Relaxed structures from a DFT study of N2H4 adsorbed on TiN(111), with a full layer of O in the places of the next N

They can include metastable forms and reference structures, such as a clean host or a free molecule. Learned potentials proposed many of the starting structures, and made any amorphous part.

A slab (H4N38O24Ti48), relaxed in r2SCAN+rVV10 with the first 48 atoms held:
114
Lattice="10.3475 0 0 -5.1737 8.9612 0 0 0 26" pbc="T T F"
O 1.725 0 5
O 6.898 0 5
O -0.862 1.494 5
O 4.311 1.494 5
O 1.725 2.987 5
O 6.898 2.987 5
O -0.862 4.481 5
O 4.311 4.481 5
O -3.449 5.974 5
O 1.725 5.974 5
O -0.862 7.468 5
O 4.311 7.468 5
Ti 3.449 0 5.95
Ti 8.623 0 5.95
Ti 0.862 1.494 5.95
Ti 6.036 1.494 5.95
Ti -1.725 2.987 5.95
Ti 3.449 2.987 5.95
Ti 0.862 4.481 5.95
Ti 6.036 4.481 5.95
Ti -1.725 5.974 5.95
Ti 3.449 5.974 5.95
Ti -4.311 7.468 5.95
Ti 0.862 7.468 5.95
N 0 0 7.17
N 5.174 0 7.17
N 2.587 1.494 7.17
N 7.761 1.494 7.17
N 0 2.987 7.17
N 5.174 2.987 7.17
N -2.587 4.481 7.17
N 2.587 4.481 7.17
N 0 5.974 7.17
N 5.174 5.974 7.17
N -2.587 7.468 7.17
N 2.587 7.468 7.17
Ti 1.725 0 8.389
Ti 6.898 0 8.389
Ti -0.862 1.494 8.389
Ti 4.311 1.494 8.389
Ti 1.725 2.987 8.389
Ti 6.898 2.987 8.389
Ti -0.862 4.481 8.389
Ti 4.311 4.481 8.389
Ti -3.449 5.974 8.389
Ti 1.725 5.974 8.389
Ti -0.862 7.468 8.389
Ti 4.311 7.468 8.389
N 3.451 0.002 9.607
N 8.618 0.001 9.594
N 0.866 1.494 9.615
N 6.032 1.493 9.616
N -1.724 2.99 9.608
N 3.451 2.983 9.616
N 0.865 4.478 9.595
N 6.039 4.486 9.593
N -1.724 5.981 9.615
N 3.45 5.976 9.609
N -4.306 7.471 9.615
N 0.861 7.471 9.615
Ti 5.139 0.004 10.85
Ti 10.322 0.003 10.802
Ti 2.607 1.465 10.85
Ti 7.77 1.479 10.818
Ti 0.012 3.003 10.824
Ti 5.189 3.014 10.804
Ti 2.57 4.481 10.819
Ti 7.744 4.489 10.82
Ti 0.015 5.954 10.804
Ti 5.189 5.964 10.819
Ti 2.595 7.486 10.824
Ti -2.566 7.504 10.857
N 6.913 0.002 12.046
N 1.72 3.002 12.046
N 6.897 3.002 12.049
N 4.325 4.487 12.049
N 6.893 5.964 12.047
N 4.303 7.477 12.048
N 1.744 0.003 12.081
N 4.303 1.479 12.086
N 9.476 1.488 12.05
N -0.85 4.479 12.05
N 1.724 5.964 12.051
N -0.87 7.487 12.086
Ti 0.844 1.498 13.214
Ti 6.049 1.522 13.222
Ti 3.467 3.012 13.223
Ti -1.708 5.962 13.22
Ti 0.877 7.454 13.222
Ti 6.018 7.477 13.212
Ti -1.714 2.995 13.286
Ti 3.451 5.986 13.286
Ti 8.629 0.013 13.361
Ti 0.87 4.492 13.36
Ti 6.042 4.492 13.366
Ti 3.454 0.005 13.884
O 10.346 0 14.234
O 7.772 1.492 14.228
O -0.001 3 14.229
O 5.177 2.991 14.232
O 2.581 4.489 14.228
O 7.751 4.47 14.23
O 0 5.974 14.234
O 5.17 5.963 14.231
O 2.602 7.473 14.228
O 5.266 0.003 14.274
O 2.544 1.569 14.275
O -2.63 7.397 14.275
N 3.491 0.001 16.078
H 1.734 0.816 16.442
H 4.022 0.81 16.394
H -1.159 8.146 16.389
H -3.45 8.164 16.434
N 2.238 0.005 16.794

A slab (H4N38O24Ti48), relaxed in r2SCAN+rVV10 with the first 48 atoms held:
114
Lattice="10.3475 0 0 -5.1737 8.9612 0 0 0 26" pbc="T T F"
O 1.725 0 5
O 6.898 0 5
O -0.862 1.494 5
O 4.311 1.494 5
O 1.725 2.987 5
O 6.898 2.987 5
O -0.862 4.481 5
O 4.311 4.481 5
O -3.449 5.974 5
O 1.725 5.974 5
O -0.862 7.468 5
O 4.311 7.468 5
Ti 3.449 0 5.95
Ti 8.623 0 5.95
Ti 0.862 1.494 5.95
Ti 6.036 1.494 5.95
Ti -1.725 2.987 5.95
Ti 3.449 2.987 5.95
Ti 0.862 4.481 5.95
Ti 6.036 4.481 5.95
Ti -1.725 5.974 5.95
Ti 3.449 5.974 5.95
Ti -4.311 7.468 5.95
Ti 0.862 7.468 5.95
N 0 0 7.17
N 5.174 0 7.17
N 2.587 1.494 7.17
N 7.761 1.494 7.17
N 0 2.987 7.17
N 5.174 2.987 7.17
N -2.587 4.481 7.17
N 2.587 4.481 7.17
N 0 5.974 7.17
N 5.174 5.974 7.17
N -2.587 7.468 7.17
N 2.587 7.468 7.17
Ti 1.725 0 8.389
Ti 6.898 0 8.389
Ti -0.862 1.494 8.389
Ti 4.311 1.494 8.389
Ti 1.725 2.987 8.389
Ti 6.898 2.987 8.389
Ti -0.862 4.481 8.389
Ti 4.311 4.481 8.389
Ti -3.449 5.974 8.389
Ti 1.725 5.974 8.389
Ti -0.862 7.468 8.389
Ti 4.311 7.468 8.389
N 3.445 -0.001 9.616
N 8.627 0 9.615
N 0.864 1.49 9.616
N 6.037 1.495 9.608
N -1.722 2.984 9.594
N 3.452 2.993 9.594
N 0.864 4.483 9.608
N 6.036 4.487 9.615
N -1.726 5.978 9.615
N 3.454 5.978 9.616
N -4.311 7.47 9.607
N 0.858 7.469 9.594
Ti 2.602 1.52 10.804
Ti 7.772 1.509 10.824
Ti -0.017 2.988 10.818
Ti 5.157 2.995 10.819
Ti -2.571 4.46 10.802
Ti 2.602 4.471 10.82
Ti 0.008 5.992 10.824
Ti -2.621 7.471 10.85
Ti 2.562 7.471 10.804
Ti -5.153 8.933 10.85
Ti 0.008 8.947 10.819
Ti 5.195 6.01 10.857
N -0.868 1.508 12.046
N 4.31 1.509 12.049
N 1.738 2.993 12.049
N 6.911 2.985 12.049
N -0.863 4.47 12.05
N 4.305 4.471 12.047
N -0.847 7.471 12.046
N -3.457 5.992 12.081
N 1.717 5.984 12.05
N 4.332 7.47 12.085
N -3.458 8.947 12.086
N 1.716 8.956 12.051
Ti 3.462 0.028 13.222
Ti 8.604 0.006 13.221
Ti 0.88 1.519 13.222
Ti 6.053 4.47 13.212
Ti -1.712 5.96 13.213
Ti 3.431 5.983 13.22
Ti 6.046 1.502 13.285
Ti 0.864 4.494 13.286
Ti -1.716 2.999 13.36
Ti 3.457 2.998 13.367
Ti 0.868 7.48 13.361
Ti -4.31 7.474 13.885
O 2.589 1.498 14.231
O 7.758 1.51 14.228
O -0.007 2.997 14.228
O 5.165 2.979 14.231
O -2.587 4.479 14.234
O 2.583 4.467 14.23
O 0.012 5.98 14.229
O 2.586 7.468 14.233
O 0.01 8.96 14.228
O -0.044 0.081 14.275
O 5.135 5.902 14.275
O -2.5 7.469 14.275
N -4.329 7.503 16.08
H 6.236 5.577 16.436
H -2.729 6.411 16.443
H 5.05 7.536 16.393
H -3.904 8.372 16.395
N -3.685 6.429 16.795

A slab (H4N38O24Ti48), relaxed in rev-vdW-DF2 with the first 48 atoms held:
114
Lattice="10.362 0 0 -5.181 8.9737 0 0 0 26.0364" pbc="T T F"
O 1.727 0 5.007
O 6.908 0 5.007
O -0.863 1.496 5.007
O 4.317 1.496 5.007
O 1.727 2.991 5.007
O 6.908 2.991 5.007
O -0.863 4.487 5.007
O 4.317 4.487 5.007
O -3.454 5.982 5.007
O 1.727 5.982 5.007
O -0.863 7.479 5.007
O 4.317 7.479 5.007
Ti 3.454 0 5.958
Ti 8.635 0 5.958
Ti 0.863 1.496 5.958
Ti 6.045 1.496 5.958
Ti -1.727 2.991 5.958
Ti 3.454 2.991 5.958
Ti 0.863 4.487 5.958
Ti 6.045 4.487 5.958
Ti -1.727 5.982 5.958
Ti 3.454 5.982 5.958
Ti -4.317 7.479 5.958
Ti 0.863 7.479 5.958
N 0 0 7.18
N 5.181 0 7.18
N 2.591 1.496 7.18
N 7.772 1.496 7.18
N 0 2.991 7.18
N 5.181 2.991 7.18
N -2.591 4.487 7.18
N 2.591 4.487 7.18
N 0 5.982 7.18
N 5.181 5.982 7.18
N -2.591 7.479 7.18
N 2.591 7.479 7.18
Ti 1.727 0 8.401
Ti 6.908 0 8.401
Ti -0.863 1.496 8.401
Ti 4.317 1.496 8.401
Ti 1.727 2.991 8.401
Ti 6.908 2.991 8.401
Ti -0.863 4.487 8.401
Ti 4.317 4.487 8.401
Ti -3.454 5.982 8.401
Ti 1.727 5.982 8.401
Ti -0.863 7.479 8.401
Ti 4.317 7.479 8.401
N 3.455 0.002 9.621
N 8.631 0.001 9.608
N 0.868 1.496 9.627
N 6.041 1.495 9.628
N -1.726 2.994 9.621
N 3.455 2.988 9.628
N 0.866 4.484 9.609
N 6.048 4.492 9.608
N -1.726 5.989 9.628
N 3.455 5.984 9.621
N -4.312 7.481 9.627
N 0.862 7.482 9.628
Ti 10.34 0.003 10.817
Ti 7.78 1.484 10.833
Ti 0.01 3.006 10.838
Ti 5.195 3.015 10.819
Ti 2.577 4.488 10.834
Ti 7.758 4.494 10.835
Ti 0.014 5.966 10.819
Ti 5.194 5.974 10.834
Ti 2.598 7.494 10.838
Ti 5.151 0.004 10.863
Ti 2.609 1.471 10.863
Ti -2.572 7.511 10.869
N 1.75 0.003 12.098
N 6.922 0.002 12.06
N 4.307 1.478 12.103
N 9.489 1.49 12.064
N 1.723 3.005 12.06
N 6.907 3.006 12.063
N -0.851 4.485 12.065
N 4.331 4.493 12.063
N 1.727 5.973 12.065
N 6.903 5.973 12.062
N -0.873 7.501 12.103
N 4.309 7.487 12.063
Ti 0.844 1.499 13.232
Ti 6.058 1.525 13.241
Ti 3.473 3.017 13.241
Ti -1.71 5.97 13.239
Ti 0.878 7.462 13.24
Ti 6.025 7.487 13.231
Ti -1.717 2.999 13.305
Ti 3.456 5.993 13.305
Ti 8.64 0.012 13.37
Ti 0.87 4.496 13.371
Ti 6.05 4.499 13.376
Ti 3.459 0.004 13.899
O 0 0 14.259
O 5.277 0.003 14.299
O 7.783 1.495 14.254
O 2.546 1.573 14.302
O -0.001 3.003 14.256
O 5.183 2.994 14.258
O 2.585 4.495 14.255
O 7.763 4.477 14.256
O 0 5.984 14.259
O 5.178 5.972 14.257
O -2.635 7.406 14.302
O 2.605 7.483 14.254
N 3.507 0.001 16.116
H 4.042 0.821 16.426
H -1.136 8.155 16.422
H 1.739 0.811 16.511
H -3.438 8.154 16.507
N -2.919 8.97 16.854

A slab (H4N38O24Ti48), relaxed in vdW-DF2 with the first 48 atoms held:
114
Lattice="10.6041 0 0 -5.3021 9.1834 0 0 0 26.6448" pbc="T T F"
O 1.768 0 5.124
O 7.069 0 5.124
O -0.883 1.531 5.124
O 4.418 1.531 5.124
O 1.768 3.061 5.124
O 7.069 3.061 5.124
O -0.883 4.592 5.124
O 4.418 4.592 5.124
O -3.535 6.122 5.124
O 1.768 6.122 5.124
O -0.883 7.653 5.124
O 4.418 7.653 5.124
Ti 3.534 0 6.098
Ti 8.837 0 6.098
Ti 0.883 1.531 6.098
Ti 6.186 1.531 6.098
Ti -1.768 3.061 6.098
Ti 3.534 3.061 6.098
Ti 0.883 4.592 6.098
Ti 6.186 4.592 6.098
Ti -1.768 6.122 6.098
Ti 3.534 6.122 6.098
Ti -4.418 7.653 6.098
Ti 0.883 7.653 6.098
N 0 0 7.348
N 5.302 0 7.348
N 2.651 1.531 7.348
N 7.953 1.531 7.348
N 0 3.061 7.348
N 5.302 3.061 7.348
N -2.651 4.592 7.348
N 2.651 4.592 7.348
N 0 6.122 7.348
N 5.302 6.122 7.348
N -2.651 7.653 7.348
N 2.651 7.653 7.348
Ti 1.768 0 8.597
Ti 7.069 0 8.597
Ti -0.883 1.531 8.597
Ti 4.418 1.531 8.597
Ti 1.768 3.061 8.597
Ti 7.069 3.061 8.597
Ti -0.883 4.592 8.597
Ti 4.418 4.592 8.597
Ti -3.535 6.122 8.597
Ti 1.768 6.122 8.597
Ti -0.883 7.653 8.597
Ti 4.418 7.653 8.597
N 3.536 0.001 9.838
N 8.824 0.002 9.825
N 0.891 4.582 9.826
N 6.192 4.603 9.825
N 0.888 1.532 9.851
N 6.183 1.528 9.854
N -1.767 3.062 9.857
N 3.534 3.058 9.853
N -1.767 6.127 9.852
N 3.535 6.124 9.857
N -4.414 7.655 9.851
N 0.882 7.657 9.852
Ti 10.55 0 11.058
Ti 2.687 1.474 11.15
Ti 7.948 1.5 11.095
Ti 0.03 3.075 11.098
Ti 5.333 3.111 11.062
Ti 2.628 4.572 11.092
Ti 7.929 4.614 11.093
Ti 0.028 6.077 11.062
Ti 5.334 6.113 11.092
Ti 2.648 7.687 11.102
Ti 5.236 0.003 11.153
Ti -2.614 7.716 11.154
N 1.716 0.003 12.306
N 4.446 1.579 12.311
N 1.765 3.071 12.349
N 7.064 3.075 12.35
N 4.434 4.596 12.349
N 7.067 6.116 12.35
N -0.856 7.609 12.311
N 4.41 7.665 12.349
N 7.077 0.002 12.355
N 9.711 1.52 12.352
N -0.869 4.59 12.35
N 1.763 6.111 12.354
Ti 0.905 1.505 13.506
Ti 6.151 1.534 13.522
Ti 3.555 3.034 13.514
Ti -1.747 6.157 13.515
Ti -4.4 7.689 13.506
Ti 0.849 7.663 13.523
Ti -1.758 3.071 13.613
Ti 3.535 6.135 13.613
Ti 8.848 0.014 13.785
Ti 0.888 4.609 13.788
Ti 6.184 4.591 13.791
O 10.601 0 14.599
O 7.972 1.525 14.572
O 0.003 3.08 14.571
O 5.307 3.073 14.588
O 2.637 4.602 14.57
O 7.935 4.581 14.571
O 0.002 6.115 14.59
O 5.303 6.105 14.573
O 2.673 7.664 14.57
O 5.322 0.002 14.737
O 2.638 1.56 14.718
O -2.664 7.632 14.717
Ti 3.529 0.003 15.125
H 1.326 0.875 17.034
H -4.031 8.444 17.015
N 3.14 0.006 17.273
N 1.659 0.05 17.539
H 3.531 0.803 17.777
H -1.822 8.361 17.765

A slab (H4N38O24Ti48), relaxed in RPBE with the first 48 atoms held:
114
Lattice="10.4686 0 0 -5.2343 9.066 0 0 0 26.3042" pbc="T T F"
O 1.745 0 5.058
O 6.979 0 5.058
O -0.872 1.512 5.058
O 4.361 1.512 5.058
O 1.745 3.022 5.058
O 6.979 3.022 5.058
O -0.872 4.533 5.058
O 4.361 4.533 5.058
O -3.489 6.044 5.058
O 1.745 6.044 5.058
O -0.872 7.555 5.058
O 4.361 7.555 5.058
Ti 3.489 0 6.02
Ti 8.724 0 6.02
Ti 0.872 1.512 6.02
Ti 6.107 1.512 6.02
Ti -1.745 3.022 6.02
Ti 3.489 3.022 6.02
Ti 0.872 4.533 6.02
Ti 6.107 4.533 6.02
Ti -1.745 6.044 6.02
Ti 3.489 6.044 6.02
Ti -4.361 7.555 6.02
Ti 0.872 7.555 6.02
N 0 0 7.254
N 5.234 0 7.254
N 2.617 1.512 7.254
N 7.852 1.512 7.254
N 0 3.022 7.254
N 5.234 3.022 7.254
N -2.617 4.533 7.254
N 2.617 4.533 7.254
N 0 6.044 7.254
N 5.234 6.044 7.254
N -2.617 7.555 7.254
N 2.617 7.555 7.254
Ti 1.745 0 8.487
Ti 6.979 0 8.487
Ti -0.872 1.512 8.487
Ti 4.361 1.512 8.487
Ti 1.745 3.022 8.487
Ti 6.979 3.022 8.487
Ti -0.872 4.533 8.487
Ti 4.361 4.533 8.487
Ti -3.489 6.044 8.487
Ti 1.745 6.044 8.487
Ti -0.872 7.555 8.487
Ti 4.361 7.555 8.487
N 3.491 0.001 9.719
N 8.712 0.001 9.704
N 0.878 1.513 9.726
N 6.103 1.508 9.728
N -1.744 3.024 9.73
N 3.488 3.018 9.728
N 0.879 4.524 9.704
N 6.113 4.545 9.704
N -1.745 6.05 9.727
N 3.49 6.046 9.73
N -4.356 7.558 9.727
N 0.871 7.561 9.727
Ti 10.428 0.002 10.917
Ti 5.258 3.062 10.917
Ti 0.022 6.01 10.918
Ti 5.184 0.004 11.004
Ti 2.646 1.469 11.003
Ti 7.848 1.489 10.952
Ti 0.024 3.033 10.958
Ti 2.6 4.519 10.95
Ti 7.834 4.553 10.953
Ti 5.26 6.039 10.952
Ti -2.588 7.605 11.008
Ti 2.614 7.582 10.96
N 1.71 0.004 12.168
N 6.988 0.003 12.198
N 4.382 1.546 12.171
N 9.589 1.506 12.197
N 1.742 3.033 12.196
N 6.976 3.035 12.193
N -0.861 4.533 12.195
N 4.375 4.538 12.193
N 1.743 6.036 12.199
N 6.977 6.039 12.198
N -0.851 7.526 12.17
N 4.356 7.565 12.194
Ti 0.881 1.485 13.342
Ti 6.079 1.532 13.347
Ti 3.521 3.009 13.344
Ti -1.713 6.069 13.345
Ti -4.356 7.595 13.34
Ti 0.844 7.551 13.349
Ti -1.731 3.033 13.459
Ti 3.49 6.062 13.46
Ti 8.728 0.018 13.554
Ti 0.884 4.547 13.556
Ti 6.112 4.544 13.563
O 10.462 0.001 14.422
O 7.871 1.511 14.404
O -0.004 3.042 14.404
O 5.241 3.035 14.415
O 2.608 4.549 14.403
O 7.837 4.516 14.406
O 0.004 6.037 14.418
O 5.228 6.025 14.408
O 2.64 7.562 14.403
O 5.278 0.003 14.567
O 2.594 1.558 14.563
O -2.639 7.518 14.562
Ti 3.488 0.005 14.873
N 3.362 0.011 17.055
H 1.557 0.882 17.171
H -3.735 8.333 17.154
H 3.852 0.809 17.472
H -1.432 8.252 17.476
N 1.985 0.053 17.601

A slab (N36O24Ti48), relaxed in vdW-DF2 with the first 48 atoms held:
108
Lattice="10.6041 0 0 -5.3021 9.1834 0 0 0 26.6448" pbc="T T F"
O 1.768 0 5.124
O 7.069 0 5.124
O -0.883 1.531 5.124
O 4.418 1.531 5.124
O 1.768 3.061 5.124
O 7.069 3.061 5.124
O -0.883 4.592 5.124
O 4.418 4.592 5.124
O -3.535 6.122 5.124
O 1.768 6.122 5.124
O -0.883 7.653 5.124
O 4.418 7.653 5.124
Ti 3.534 0 6.098
Ti 8.837 0 6.098
Ti 0.883 1.531 6.098
Ti 6.186 1.531 6.098
Ti -1.768 3.061 6.098
Ti 3.534 3.061 6.098
Ti 0.883 4.592 6.098
Ti 6.186 4.592 6.098
Ti -1.768 6.122 6.098
Ti 3.534 6.122 6.098
Ti -4.418 7.653 6.098
Ti 0.883 7.653 6.098
N 0 0 7.348
N 5.302 0 7.348
N 2.651 1.531 7.348
N 7.953 1.531 7.348
N 0 3.061 7.348
N 5.302 3.061 7.348
N -2.651 4.592 7.348
N 2.651 4.592 7.348
N 0 6.122 7.348
N 5.302 6.122 7.348
N -2.651 7.653 7.348
N 2.651 7.653 7.348
Ti 1.768 0 8.597
Ti 7.069 0 8.597
Ti -0.883 1.531 8.597
Ti 4.418 1.531 8.597
Ti 1.768 3.061 8.597
Ti 7.069 3.061 8.597
Ti -0.883 4.592 8.597
Ti 4.418 4.592 8.597
Ti -3.535 6.122 8.597
Ti 1.768 6.122 8.597
Ti -0.883 7.653 8.597
Ti 4.418 7.653 8.597
N 3.535 0.001 9.836
N 8.824 0.002 9.827
N 0.891 4.582 9.827
N 6.193 4.604 9.827
N 0.888 1.531 9.85
N 6.182 1.528 9.851
N -1.766 3.062 9.858
N 3.534 3.057 9.851
N -1.767 6.127 9.851
N 3.535 6.124 9.858
N -4.414 7.656 9.851
N 0.882 7.657 9.85
Ti 5.235 0.003 11.149
Ti 10.549 0.001 11.058
Ti 2.687 1.474 11.15
Ti 7.944 1.502 11.091
Ti 0.032 3.072 11.097
Ti 5.333 3.115 11.058
Ti 2.631 4.569 11.09
Ti 7.932 4.618 11.091
Ti 0.028 6.075 11.058
Ti 5.335 6.117 11.091
Ti 2.644 7.686 11.097
Ti -2.614 7.717 11.153
N 1.714 0.003 12.306
N 7.076 0.002 12.349
N 4.447 1.58 12.306
N 1.766 3.067 12.349
N 7.064 3.075 12.347
N -0.87 4.593 12.349
N 4.433 4.594 12.347
N -0.855 7.608 12.306
N 4.412 7.665 12.349
N 9.713 1.521 12.352
N 1.763 6.111 12.352
N 7.069 6.121 12.35
Ti 0.925 1.504 13.527
Ti 6.142 1.521 13.525
Ti 3.548 3.019 13.526
Ti -1.754 6.174 13.526
Ti -4.381 7.691 13.526
Ti 0.84 7.676 13.527
Ti -1.756 3.071 13.618
Ti 3.537 6.137 13.618
Ti 8.855 0.014 13.792
Ti 0.887 4.615 13.792
Ti 6.182 4.585 13.795
O 10.596 0.001 14.579
O 7.971 1.528 14.558
O -0.002 3.084 14.556
O 5.309 3.072 14.577
O 2.64 4.606 14.558
O 7.938 4.579 14.559
O 0.004 6.116 14.579
O 5.298 6.102 14.559
O 2.672 7.662 14.556
O 5.338 0.003 14.732
O 2.635 1.563 14.731
O -2.666 7.627 14.73
Ti 3.537 0.004 15.149
